Relaxed structures from a DFT study of the Si vacancy on Si-terminated MnP-type NiSi(011)

They can include metastable forms and reference structures, such as a clean host or a free molecule. Learned potentials proposed many of the starting structures, and made any amorphous part.

A slab (Ni96Si111), relaxed in r2SCAN with the first 80 atoms held:
207
Lattice="10.2218 -12.9937 0 10.2218 12.9937 0 0 0 24" pbc="T T F"
Si 11.136 -11.628 6.5
Si 6.753 -8.38 6.5
Si 11.863 -8.38 6.5
Si 6.025 -5.131 6.5
Si 11.136 -5.131 6.5
Si 16.246 -5.131 6.5
Si 1.642 -1.883 6.5
Si 6.753 -1.883 6.5
Si 11.863 -1.883 6.5
Si 16.974 -1.883 6.5
Si 6.025 1.366 6.5
Si 11.136 1.366 6.5
Si 16.246 1.366 6.5
Si 6.753 4.614 6.5
Si 11.863 4.614 6.5
Si 11.136 7.862 6.5
Si 9.308 -9.972 7.456
Si 8.58 -6.723 7.456
Si 13.691 -6.723 7.456
Si 4.197 -3.475 7.456
Si 9.308 -3.475 7.456
Si 14.419 -3.475 7.456
Si 3.469 -0.227 7.456
Si 8.58 -0.227 7.456
Si 13.691 -0.227 7.456
Si 18.802 -0.227 7.456
Si 4.197 3.022 7.456
Si 9.308 3.022 7.456
Si 14.419 3.022 7.456
Si 8.58 6.27 7.456
Si 13.691 6.27 7.456
Si 9.308 9.519 7.456
Ni 10.261 -8.023 8.236
Ni 7.627 -4.775 8.236
Ni 12.738 -4.775 8.236
Ni 5.15 -1.527 8.236
Ni 10.261 -1.527 8.236
Ni 15.372 -1.527 8.236
Ni 2.516 1.722 8.236
Ni 7.627 1.722 8.236
Ni 12.738 1.722 8.236
Ni 17.849 1.722 8.236
Ni 5.15 4.97 8.236
Ni 10.261 4.97 8.236
Ni 15.372 4.97 8.236
Ni 7.627 8.219 8.236
Ni 12.738 8.219 8.236
Ni 10.261 11.467 8.236
Ni 10.183 -11.855 8.587
Ni 7.706 -8.607 8.587
Ni 12.816 -8.607 8.587
Ni 5.072 -5.358 8.587
Ni 10.183 -5.358 8.587
Ni 15.293 -5.358 8.587
Ni 2.595 -2.11 8.587
Ni 7.706 -2.11 8.587
Ni 12.816 -2.11 8.587
Ni 17.927 -2.11 8.587
Ni 5.072 1.138 8.587
Ni 10.183 1.138 8.587
Ni 15.293 1.138 8.587
Ni 7.706 4.387 8.587
Ni 12.816 4.387 8.587
Ni 10.183 7.635 8.587
Si 11.136 -9.907 9.367
Si 6.753 -6.659 9.367
Si 11.863 -6.659 9.367
Si 6.025 -3.41 9.367
Si 11.136 -3.41 9.367
Si 16.246 -3.41 9.367
Si 1.642 -0.162 9.367
Si 6.753 -0.162 9.367
Si 11.863 -0.162 9.367
Si 16.974 -0.162 9.367
Si 6.025 3.087 9.367
Si 11.136 3.087 9.367
Si 16.246 3.087 9.367
Si 6.753 6.335 9.367
Si 11.863 6.335 9.367
Si 11.136 9.584 9.367
Si 9.261 -8.294 10.319
Si 13.695 -5.055 10.329
Si 4.19 -1.834 10.334
Si 9.307 -1.842 10.342
Si 14.413 -1.826 10.34
Si 3.483 1.392 10.336
Si 8.586 1.411 10.334
Si 13.703 1.413 10.338
Si 18.788 1.426 10.348
Si 4.209 4.655 10.339
Si 9.297 4.663 10.335
Si 14.401 4.662 10.324
Si 8.584 7.906 10.335
Si 13.692 7.916 10.327
Si 9.302 11.164 10.338
Si 8.588 -5.077 10.356
Ni 12.774 -9.661 11.1
Ni 5.134 -6.389 11.109
Ni 15.379 -6.397 11.099
Ni 2.522 -3.154 11.13
Ni 17.851 -3.154 11.123
Ni 7.631 -3.147 11.143
Ni 5.154 0.09 11.137
Ni 10.258 0.1 11.131
Ni 15.374 0.102 11.149
Ni 7.627 3.344 11.124
Ni 12.737 3.346 11.123
Ni 10.254 6.593 11.129
Ni 10.25 -12.902 11.158
Ni 7.626 -9.622 11.19
Ni 10.267 -6.353 11.171
Ni 12.755 -3.146 11.17
Ni 10.149 -10.259 11.425
Ni 12.867 -6.946 11.394
Ni 5.061 -3.721 11.441
Ni 15.293 -3.719 11.441
Ni 7.715 -0.479 11.438
Ni 17.922 -0.485 11.435
Ni 5.063 2.776 11.449
Ni 10.17 2.774 11.439
Ni 15.288 2.771 11.439
Ni 7.708 6.02 11.444
Ni 12.817 6.023 11.435
Ni 10.176 9.264 11.434
Ni 7.711 -6.952 11.46
Ni 10.2 -3.726 11.46
Ni 2.608 -0.488 11.451
Ni 12.827 -0.468 11.45
Si 11.127 -8.312 11.9
Si 6.713 -5.038 12.225
Si 6.055 -1.792 12.228
Si 11.162 -1.778 12.223
Si 16.273 -1.794 12.233
Si 1.628 1.455 12.19
Si 6.732 1.458 12.214
Si 11.832 1.464 12.215
Si 16.98 1.479 12.228
Si 6.055 4.697 12.235
Si 11.158 4.706 12.212
Si 16.223 4.734 12.172
Si 6.728 7.958 12.221
Si 11.835 7.952 12.211
Si 11.171 11.183 12.228
Si 11.883 -5.015 12.325
Si 14.433 -6.708 13.195
Si 19.47 -0.385 13.246
Si 14.391 6.207 13.248
Si 8.603 9.449 13.249
Si 3.488 -3.551 13.264
Si 8.597 -3.561 13.281
Si 13.757 -3.502 13.296
Si 4.184 -0.307 13.277
Si 9.279 -0.29 13.261
Si 14.409 -0.295 13.282
Si 3.531 2.938 13.301
Si 13.701 2.939 13.25
Si 8.586 2.962 13.26
Si 9.28 6.19 13.256
Si 8.769 -9.933 13.371
Si 9.269 -6.828 13.413
Ni 11.618 -9.585 13.626
Ni 11.456 -6.997 13.564
Ni 10.249 -11.522 13.823
Ni 7.529 -8.095 13.858
Ni 5.163 -4.863 13.973
Ni 10.286 -4.818 13.957
Ni 15.452 -4.824 14.006
Ni 2.492 -1.631 13.982
Ni 7.6 -1.616 13.976
Ni 12.706 -1.592 13.979
Ni 17.807 -1.626 13.989
Ni 5.204 1.64 13.961
Ni 10.28 1.647 13.958
Ni 15.414 1.645 13.954
Ni 7.576 4.894 13.979
Ni 12.704 4.882 13.952
Ni 10.289 8.122 13.951
Ni 2.575 0.997 14.122
Ni 7.625 -5.508 14.211
Ni 5.112 -2.244 14.214
Ni 10.209 -2.22 14.202
Ni 15.359 -2.218 14.243
Ni 7.668 1.019 14.205
Ni 12.774 1.01 14.197
Ni 17.914 1.015 14.201
Ni 10.212 4.252 14.196
Ni 15.302 4.26 14.169
Ni 7.691 7.517 14.204
Ni 12.773 7.493 14.193
Ni 10.226 10.72 14.219
Ni 12.969 -5.391 14.322
Ni 5.077 4.315 14.257
Si 13.045 -8.074 14.713
Si 11.874 -3.548 14.941
Si 0.892 -0.276 14.894
Si 17.041 2.987 14.863
Si 5.956 -6.811 14.989
Si 6.784 -3.56 14.97
Si 17.052 -3.534 15.008
Si 5.992 -0.291 14.97
Si 11.088 -0.282 14.967
Si 16.234 -0.266 14.978
Si 6.786 2.966 14.994
Si 11.895 2.955 14.961
Si 11.097 6.194 14.959
Si 5.993 6.251 14.983
Si 11.902 9.425 14.975

A slab (Ni96Si111), relaxed in r2SCAN with the first 80 atoms held:
207
Lattice="10.2218 -12.9937 0 10.2218 12.9937 0 0 0 24" pbc="T T F"
Si 11.136 -11.628 6.5
Si 6.753 -8.38 6.5
Si 11.863 -8.38 6.5
Si 6.025 -5.131 6.5
Si 11.136 -5.131 6.5
Si 16.246 -5.131 6.5
Si 1.642 -1.883 6.5
Si 6.753 -1.883 6.5
Si 11.863 -1.883 6.5
Si 16.974 -1.883 6.5
Si 6.025 1.366 6.5
Si 11.136 1.366 6.5
Si 16.246 1.366 6.5
Si 6.753 4.614 6.5
Si 11.863 4.614 6.5
Si 11.136 7.862 6.5
Si 9.308 -9.972 7.456
Si 8.58 -6.723 7.456
Si 13.691 -6.723 7.456
Si 4.197 -3.475 7.456
Si 9.308 -3.475 7.456
Si 14.419 -3.475 7.456
Si 3.469 -0.227 7.456
Si 8.58 -0.227 7.456
Si 13.691 -0.227 7.456
Si 18.802 -0.227 7.456
Si 4.197 3.022 7.456
Si 9.308 3.022 7.456
Si 14.419 3.022 7.456
Si 8.58 6.27 7.456
Si 13.691 6.27 7.456
Si 9.308 9.519 7.456
Ni 10.261 -8.023 8.236
Ni 7.627 -4.775 8.236
Ni 12.738 -4.775 8.236
Ni 5.15 -1.527 8.236
Ni 10.261 -1.527 8.236
Ni 15.372 -1.527 8.236
Ni 2.516 1.722 8.236
Ni 7.627 1.722 8.236
Ni 12.738 1.722 8.236
Ni 17.849 1.722 8.236
Ni 5.15 4.97 8.236
Ni 10.261 4.97 8.236
Ni 15.372 4.97 8.236
Ni 7.627 8.219 8.236
Ni 12.738 8.219 8.236
Ni 10.261 11.467 8.236
Ni 10.183 -11.855 8.587
Ni 7.706 -8.607 8.587
Ni 12.816 -8.607 8.587
Ni 5.072 -5.358 8.587
Ni 10.183 -5.358 8.587
Ni 15.293 -5.358 8.587
Ni 2.595 -2.11 8.587
Ni 7.706 -2.11 8.587
Ni 12.816 -2.11 8.587
Ni 17.927 -2.11 8.587
Ni 5.072 1.138 8.587
Ni 10.183 1.138 8.587
Ni 15.293 1.138 8.587
Ni 7.706 4.387 8.587
Ni 12.816 4.387 8.587
Ni 10.183 7.635 8.587
Si 11.136 -9.907 9.367
Si 6.753 -6.659 9.367
Si 11.863 -6.659 9.367
Si 6.025 -3.41 9.367
Si 11.136 -3.41 9.367
Si 16.246 -3.41 9.367
Si 1.642 -0.162 9.367
Si 6.753 -0.162 9.367
Si 11.863 -0.162 9.367
Si 16.974 -0.162 9.367
Si 6.025 3.087 9.367
Si 11.136 3.087 9.367
Si 16.246 3.087 9.367
Si 6.753 6.335 9.367
Si 11.863 6.335 9.367
Si 11.136 9.584 9.367
Si 13.695 -5.065 10.329
Si 4.193 -1.852 10.335
Si 9.31 -1.834 10.333
Si 14.415 -1.817 10.332
Si 3.498 1.362 10.317
Si 8.58 1.43 10.333
Si 13.699 1.426 10.338
Si 18.798 1.408 10.336
Si 4.209 4.676 10.337
Si 9.283 4.668 10.34
Si 14.415 4.664 10.337
Si 8.576 7.906 10.338
Si 13.699 7.902 10.334
Si 9.304 11.161 10.338
Si 9.312 -8.3 10.353
Si 8.622 -5.108 10.364
Ni 12.773 -9.694 11.037
Ni 7.64 -9.64 11.142
Ni 5.154 -6.399 11.129
Ni 2.524 -3.166 11.134
Ni 7.643 -3.161 11.113
Ni 12.748 -3.134 11.138
Ni 17.852 -3.144 11.123
Ni 5.165 0.072 11.129
Ni 10.252 0.113 11.121
Ni 15.368 0.107 11.14
Ni 7.611 3.358 11.146
Ni 12.738 3.354 11.132
Ni 10.243 6.593 11.134
Ni 10.25 -12.908 11.155
Ni 10.304 -6.388 11.225
Ni 15.343 -6.384 11.196
Ni 10.167 -10.267 11.418
Ni 12.85 -6.97 11.363
Ni 5.073 -3.738 11.44
Ni 15.282 -3.705 11.43
Ni 2.607 -0.506 11.437
Ni 7.719 -0.477 11.428
Ni 12.824 -0.458 11.444
Ni 17.925 -0.481 11.44
Ni 5.062 2.768 11.433
Ni 10.162 2.783 11.443
Ni 15.29 2.782 11.446
Ni 12.818 6.016 11.438
Ni 10.173 9.261 11.437
Ni 7.754 -6.964 11.484
Ni 10.199 -3.71 11.45
Ni 7.672 6.019 11.458
Si 11.217 -8.403 12.069
Si 6.744 -5.042 12.209
Si 6.083 -1.816 12.219
Si 11.156 -1.762 12.22
Si 16.269 -1.787 12.237
Si 1.633 1.452 12.184
Si 6.733 1.459 12.202
Si 11.823 1.47 12.22
Si 16.957 1.47 12.219
Si 11.15 4.71 12.216
Si 16.289 4.719 12.21
Si 11.833 7.945 12.209
Si 6.731 7.982 12.194
Si 11.168 11.179 12.225
Si 11.904 -4.962 12.293
Si 5.983 4.702 12.258
Si 13.738 -3.398 13.249
Si 4.207 -0.384 13.241
Si 9.266 -0.25 13.25
Si 3.421 2.849 13.198
Si 8.65 -10.045 13.281
Si 14.174 -6.764 13.319
Si 3.501 -3.585 13.266
Si 8.611 -3.542 13.258
Si 14.404 -0.264 13.275
Si 19.483 -0.347 13.269
Si 8.562 2.973 13.282
Si 13.704 2.958 13.258
Si 9.261 6.18 13.264
Si 14.403 6.185 13.254
Si 8.59 9.45 13.261
Si 9.405 -6.832 13.527
Ni 11.644 -6.84 13.556
Ni 10.3 -11.451 13.823
Ni 7.621 -8.11 13.942
Ni 5.195 -4.885 13.949
Ni 15.389 -4.836 13.895
Ni 5.168 1.607 13.9
Ni 10.273 8.117 13.943
Ni 10.34 -4.736 13.962
Ni 2.499 -1.677 13.974
Ni 7.606 -1.609 13.98
Ni 17.806 -1.621 13.993
Ni 12.682 -1.513 13.97
Ni 10.268 1.677 13.966
Ni 15.405 1.657 13.965
Ni 7.523 4.893 13.963
Ni 12.701 4.89 13.951
Ni 10.408 -8.874 14.069
Ni 2.63 0.904 14.061
Ni 7.687 -5.519 14.178
Ni 5.138 -2.281 14.204
Ni 10.178 -2.158 14.197
Ni 15.348 -2.198 14.246
Ni 7.642 1.026 14.207
Ni 12.765 1.042 14.207
Ni 17.893 1.004 14.196
Ni 15.335 4.247 14.186
Ni 4.937 4.262 14.246
Ni 10.2 4.259 14.2
Ni 7.643 7.492 14.179
Ni 12.772 7.471 14.187
Ni 10.225 10.728 14.214
Ni 12.946 -5.131 14.396
Si 12.753 -8.438 14.633
Si 6.012 -6.812 14.946
Si 0.925 -0.261 14.853
Si 6.689 2.96 14.946
Si 17.037 2.962 14.934
Si 5.89 6.229 14.888
Si 6.82 -3.584 14.963
Si 16.998 -3.568 14.97
Si 11.835 -3.379 15.021
Si 5.976 -0.299 14.96
Si 16.221 -0.26 14.988
Si 11.062 -0.234 14.989
Si 11.89 2.978 14.967
Si 11.086 6.194 14.964
Si 11.893 9.404 14.953

A slab (Ni96Si111), relaxed in r2SCAN with the first 80 atoms held:
207
Lattice="10.2218 -12.9937 0 10.2218 12.9937 0 0 0 24" pbc="T T F"
Si 11.136 -11.628 6.5
Si 6.753 -8.38 6.5
Si 11.863 -8.38 6.5
Si 6.025 -5.131 6.5
Si 11.136 -5.131 6.5
Si 16.246 -5.131 6.5
Si 1.642 -1.883 6.5
Si 6.753 -1.883 6.5
Si 11.863 -1.883 6.5
Si 16.974 -1.883 6.5
Si 6.025 1.366 6.5
Si 11.136 1.366 6.5
Si 16.246 1.366 6.5
Si 6.753 4.614 6.5
Si 11.863 4.614 6.5
Si 11.136 7.862 6.5
Si 9.308 -9.972 7.456
Si 8.58 -6.723 7.456
Si 13.691 -6.723 7.456
Si 4.197 -3.475 7.456
Si 9.308 -3.475 7.456
Si 14.419 -3.475 7.456
Si 3.469 -0.227 7.456
Si 8.58 -0.227 7.456
Si 13.691 -0.227 7.456
Si 18.802 -0.227 7.456
Si 4.197 3.022 7.456
Si 9.308 3.022 7.456
Si 14.419 3.022 7.456
Si 8.58 6.27 7.456
Si 13.691 6.27 7.456
Si 9.308 9.519 7.456
Ni 10.261 -8.023 8.236
Ni 7.627 -4.775 8.236
Ni 12.738 -4.775 8.236
Ni 5.15 -1.527 8.236
Ni 10.261 -1.527 8.236
Ni 15.372 -1.527 8.236
Ni 2.516 1.722 8.236
Ni 7.627 1.722 8.236
Ni 12.738 1.722 8.236
Ni 17.849 1.722 8.236
Ni 5.15 4.97 8.236
Ni 10.261 4.97 8.236
Ni 15.372 4.97 8.236
Ni 7.627 8.219 8.236
Ni 12.738 8.219 8.236
Ni 10.261 11.467 8.236
Ni 10.183 -11.855 8.587
Ni 7.706 -8.607 8.587
Ni 12.816 -8.607 8.587
Ni 5.072 -5.358 8.587
Ni 10.183 -5.358 8.587
Ni 15.293 -5.358 8.587
Ni 2.595 -2.11 8.587
Ni 7.706 -2.11 8.587
Ni 12.816 -2.11 8.587
Ni 17.927 -2.11 8.587
Ni 5.072 1.138 8.587
Ni 10.183 1.138 8.587
Ni 15.293 1.138 8.587
Ni 7.706 4.387 8.587
Ni 12.816 4.387 8.587
Ni 10.183 7.635 8.587
Si 11.136 -9.907 9.367
Si 6.753 -6.659 9.367
Si 11.863 -6.659 9.367
Si 6.025 -3.41 9.367
Si 11.136 -3.41 9.367
Si 16.246 -3.41 9.367
Si 1.642 -0.162 9.367
Si 6.753 -0.162 9.367
Si 11.863 -0.162 9.367
Si 16.974 -0.162 9.367
Si 6.025 3.087 9.367
Si 11.136 3.087 9.367
Si 16.246 3.087 9.367
Si 6.753 6.335 9.367
Si 11.863 6.335 9.367
Si 11.136 9.584 9.367
Si 9.292 -8.317 10.329
Si 8.587 -5.088 10.335
Si 13.695 -5.08 10.339
Si 4.179 -1.829 10.339
Si 9.301 -1.83 10.331
Si 14.41 -1.839 10.335
Si 3.477 1.418 10.33
Si 8.59 1.414 10.332
Si 13.699 1.412 10.332
Si 18.813 1.409 10.337
Si 4.188 4.68 10.342
Si 9.302 4.665 10.333
Si 14.411 4.663 10.332
Si 8.587 7.911 10.335
Si 13.693 7.915 10.333
Si 9.306 11.168 10.339
Ni 7.622 -9.651 11.113
Ni 12.749 -9.636 11.133
Ni 5.14 -6.397 11.123
Ni 10.266 -6.384 11.134
Ni 2.518 -3.151 11.142
Ni 12.738 -3.153 11.14
Ni 7.631 -3.149 11.118
Ni 17.859 -3.148 11.135
Ni 5.148 0.095 11.126
Ni 10.259 0.096 11.13
Ni 15.365 0.093 11.129
Ni 7.637 3.347 11.12
Ni 12.743 3.343 11.126
Ni 10.259 6.594 11.129
Ni 10.263 -12.892 11.155
Ni 15.358 -6.396 11.176
Ni 10.17 -10.224 11.436
Ni 5.063 -3.724 11.436
Ni 10.174 -3.718 11.427
Ni 15.284 -3.727 11.442
Ni 7.716 -0.474 11.44
Ni 12.822 -0.479 11.441
Ni 17.938 -0.476 11.444
Ni 5.063 2.777 11.437
Ni 10.182 2.772 11.436
Ni 15.28 2.774 11.439
Ni 7.708 6.02 11.443
Ni 12.822 6.02 11.436
Ni 10.178 9.268 11.439
Ni 7.727 -6.964 11.455
Ni 12.822 -6.965 11.459
Ni 2.598 -0.458 11.46
Si 11.147 -8.285 12.136
Si 6.726 -5.041 12.196
Si 11.819 -5.034 12.239
Si 6.065 -1.797 12.218
Si 11.161 -1.793 12.221
Si 16.275 -1.79 12.212
Si 1.625 1.499 12.236
Si 6.728 1.464 12.205
Si 11.838 1.455 12.212
Si 16.938 1.455 12.211
Si 6.053 4.694 12.215
Si 11.164 4.705 12.21
Si 16.281 4.714 12.203
Si 6.737 7.962 12.207
Si 11.836 7.95 12.218
Si 11.161 11.201 12.229
Si 8.582 -10.09 13.234
Si 8.596 -3.535 13.247
Si 8.607 2.937 13.247
Si 14.307 -6.914 13.32
Si 3.5 -3.565 13.268
Si 13.704 -3.579 13.265
Si 4.209 -0.339 13.25
Si 9.293 -0.305 13.257
Si 14.393 -0.32 13.262
Si 19.512 -0.299 13.292
Si 13.709 2.936 13.253
Si 3.457 2.994 13.274
Si 9.293 6.185 13.257
Si 14.397 6.184 13.253
Si 8.614 9.443 13.272
Si 9.394 -6.817 13.365
Ni 10.311 -11.361 13.93
Ni 7.615 -8.12 13.92
Ni 5.19 -4.884 13.946
Ni 15.389 -4.921 13.912
Ni 10.252 -4.823 13.901
Ni 5.183 1.633 13.916
Ni 10.222 -8.788 14.043
Ni 2.5 -1.639 13.966
Ni 7.604 -1.619 13.982
Ni 12.704 -1.641 13.977
Ni 17.814 -1.627 13.959
Ni 10.298 1.632 13.954
Ni 15.393 1.618 13.965
Ni 7.609 4.861 13.956
Ni 12.709 4.872 13.955
Ni 10.291 8.12 13.967
Ni 2.633 0.962 14.12
Ni 7.683 -5.521 14.153
Ni 12.772 -5.54 14.198
Ni 5.132 -2.264 14.204
Ni 15.324 -2.27 14.184
Ni 10.212 -2.223 14.206
Ni 7.682 0.992 14.184
Ni 12.782 0.994 14.194
Ni 17.866 0.984 14.198
Ni 5.125 4.195 14.183
Ni 10.225 4.242 14.191
Ni 15.33 4.238 14.178
Ni 7.662 7.475 14.187
Ni 12.779 7.484 14.198
Ni 10.231 10.762 14.226
Si 12.027 -7.599 14.669
Ni 12.189 -9.798 14.856
Si 6.019 -6.82 14.932
Si 11.847 -3.613 14.905
Si 16.988 -3.582 14.931
Si 0.94 -0.221 14.908
Si 17.021 2.953 14.936
Si 5.969 6.155 14.92
Si 6.811 -3.588 14.954
Si 5.987 -0.285 14.952
Si 11.103 -0.296 14.959
Si 16.198 -0.325 14.968
Si 6.805 2.912 14.966
Si 11.906 2.941 14.965
Si 11.102 6.182 14.968
Si 11.903 9.435 14.954

A slab (Ni96Si111), relaxed in r2SCAN with the first 80 atoms held:
207
Lattice="10.2218 -12.9937 0 10.2218 12.9937 0 0 0 24" pbc="T T F"
Si 11.136 -11.628 6.5
Si 6.753 -8.38 6.5
Si 11.863 -8.38 6.5
Si 6.025 -5.131 6.5
Si 11.136 -5.131 6.5
Si 16.246 -5.131 6.5
Si 1.642 -1.883 6.5
Si 6.753 -1.883 6.5
Si 11.863 -1.883 6.5
Si 16.974 -1.883 6.5
Si 6.025 1.366 6.5
Si 11.136 1.366 6.5
Si 16.246 1.366 6.5
Si 6.753 4.614 6.5
Si 11.863 4.614 6.5
Si 11.136 7.862 6.5
Si 9.308 -9.972 7.456
Si 8.58 -6.723 7.456
Si 13.691 -6.723 7.456
Si 4.197 -3.475 7.456
Si 9.308 -3.475 7.456
Si 14.419 -3.475 7.456
Si 3.469 -0.227 7.456
Si 8.58 -0.227 7.456
Si 13.691 -0.227 7.456
Si 18.802 -0.227 7.456
Si 4.197 3.022 7.456
Si 9.308 3.022 7.456
Si 14.419 3.022 7.456
Si 8.58 6.27 7.456
Si 13.691 6.27 7.456
Si 9.308 9.519 7.456
Ni 10.261 -8.023 8.236
Ni 7.627 -4.775 8.236
Ni 12.738 -4.775 8.236
Ni 5.15 -1.527 8.236
Ni 10.261 -1.527 8.236
Ni 15.372 -1.527 8.236
Ni 2.516 1.722 8.236
Ni 7.627 1.722 8.236
Ni 12.738 1.722 8.236
Ni 17.849 1.722 8.236
Ni 5.15 4.97 8.236
Ni 10.261 4.97 8.236
Ni 15.372 4.97 8.236
Ni 7.627 8.219 8.236
Ni 12.738 8.219 8.236
Ni 10.261 11.467 8.236
Ni 10.183 -11.855 8.587
Ni 7.706 -8.607 8.587
Ni 12.816 -8.607 8.587
Ni 5.072 -5.358 8.587
Ni 10.183 -5.358 8.587
Ni 15.293 -5.358 8.587
Ni 2.595 -2.11 8.587
Ni 7.706 -2.11 8.587
Ni 12.816 -2.11 8.587
Ni 17.927 -2.11 8.587
Ni 5.072 1.138 8.587
Ni 10.183 1.138 8.587
Ni 15.293 1.138 8.587
Ni 7.706 4.387 8.587
Ni 12.816 4.387 8.587
Ni 10.183 7.635 8.587
Si 11.136 -9.907 9.367
Si 6.753 -6.659 9.367
Si 11.863 -6.659 9.367
Si 6.025 -3.41 9.367
Si 11.136 -3.41 9.367
Si 16.246 -3.41 9.367
Si 1.642 -0.162 9.367
Si 6.753 -0.162 9.367
Si 11.863 -0.162 9.367
Si 16.974 -0.162 9.367
Si 6.025 3.087 9.367
Si 11.136 3.087 9.367
Si 16.246 3.087 9.367
Si 6.753 6.335 9.367
Si 11.863 6.335 9.367
Si 11.136 9.584 9.367
Si 9.295 -8.345 10.348
Si 8.565 -5.058 10.324
Si 13.702 -5.058 10.317
Si 4.18 -1.824 10.335
Si 9.302 -1.837 10.338
Si 14.409 -1.837 10.334
Si 8.592 1.401 10.336
Si 13.706 1.411 10.343
Si 4.176 4.634 10.346
Si 9.307 4.653 10.333
Si 14.399 4.655 10.324
Si 8.587 7.896 10.336
Si 13.69 7.916 10.326
Si 9.299 11.148 10.335
Si 3.446 1.434 10.361
Si 18.813 1.471 10.372
Ni 10.241 -12.905 11.132
Ni 5.13 -6.388 11.105
Ni 10.25 -6.363 11.062
Ni 15.385 -6.416 11.051
Ni 2.519 -3.153 11.125
Ni 12.743 -3.152 11.148
Ni 17.851 -3.174 11.131
Ni 5.139 0.1 11.131
Ni 10.265 0.089 11.139
Ni 15.375 0.091 11.137
Ni 7.638 3.333 11.123
Ni 12.743 3.339 11.139
Ni 10.26 6.584 11.134
Ni 7.595 -9.611 11.193
Ni 12.729 -9.622 11.193
Ni 7.628 -3.146 11.153
Ni 7.693 -6.963 11.403
Ni 12.852 -6.929 11.418
Ni 5.058 -3.718 11.438
Ni 10.17 -3.728 11.445
Ni 15.289 -3.74 11.443
Ni 7.716 -0.485 11.44
Ni 12.828 -0.484 11.449
Ni 17.925 -0.504 11.42
Ni 5.063 2.762 11.445
Ni 10.18 2.762 11.439
Ni 15.296 2.761 11.444
Ni 7.723 6.005 11.436
Ni 12.823 6.019 11.44
Ni 10.176 9.253 11.434
Ni 10.155 -10.176 11.487
Ni 2.595 -0.466 11.466
Si 11.134 -8.174 12.147
Si 6.699 -5.044 12.23
Si 11.82 -5.035 12.242
Si 6.044 -1.787 12.22
Si 11.168 -1.796 12.227
Si 16.266 -1.808 12.208
Si 1.552 1.43 12.247
Si 6.739 1.448 12.211
Si 17.004 1.445 12.192
Si 11.846 1.452 12.219
Si 6.067 4.683 12.216
Si 11.166 4.696 12.212
Si 16.223 4.74 12.158
Si 6.714 7.926 12.225
Si 11.841 7.95 12.209
Si 11.166 11.183 12.217
Si 14.513 -6.735 13.144
Si 9.198 -6.661 13.158
Si 19.473 -0.394 13.23
Si 3.485 -3.554 13.261
Si 8.595 -3.562 13.286
Si 13.717 -3.618 13.278
Si 4.193 -0.317 13.277
Si 9.295 -0.323 13.268
Si 14.4 -0.345 13.271
Si 3.592 2.893 13.309
Si 8.603 2.932 13.257
Si 13.737 2.909 13.277
Si 9.291 6.168 13.261
Si 14.414 6.187 13.262
Si 8.608 9.401 13.252
Ni 11.697 -9.71 13.671
Si 9.427 -9.309 13.846
Ni 7.564 -8.017 13.832
Ni 10.117 -11.486 13.917
Ni 17.803 -1.692 13.945
Ni 12.726 4.854 13.94
Ni 5.157 -4.864 13.986
Ni 10.259 -4.881 13.954
Ni 15.428 -4.877 14.024
Ni 12.716 -1.684 13.989
Ni 2.485 -1.636 13.985
Ni 7.598 -1.621 13.961
Ni 5.244 1.615 13.981
Ni 10.296 1.611 13.957
Ni 15.434 1.585 13.954
Ni 7.598 4.865 13.964
Ni 10.301 8.097 13.953
Ni 12.812 -5.641 14.143
Ni 2.601 0.965 14.136
Ni 7.61 -5.463 14.231
Ni 10.232 -2.268 14.207
Ni 15.328 -2.302 14.188
Ni 5.104 -2.247 14.209
Ni 17.859 0.847 14.18
Ni 7.686 0.997 14.2
Ni 12.788 0.968 14.198
Ni 10.227 4.223 14.193
Ni 15.368 4.234 14.155
Ni 5.108 4.286 14.248
Ni 7.686 7.476 14.206
Ni 12.783 7.478 14.187
Ni 10.226 10.707 14.198
Ni 10.902 -7.471 14.298
Si 17.274 2.924 14.383
Si 13.061 -8.039 14.58
Si 11.878 -3.698 14.912
Si 0.874 -0.254 14.857
Si 5.964 -6.812 14.998
Si 17.037 -3.568 14.982
Si 6.772 -3.536 14.979
Si 16.192 -0.369 14.97
Si 6.004 -0.309 14.979
Si 11.115 -0.33 14.955
Si 6.82 2.949 15.003
Si 11.911 2.922 14.95
Si 6.014 6.198 15.001
Si 11.119 6.162 14.951
Si 11.903 9.415 14.961
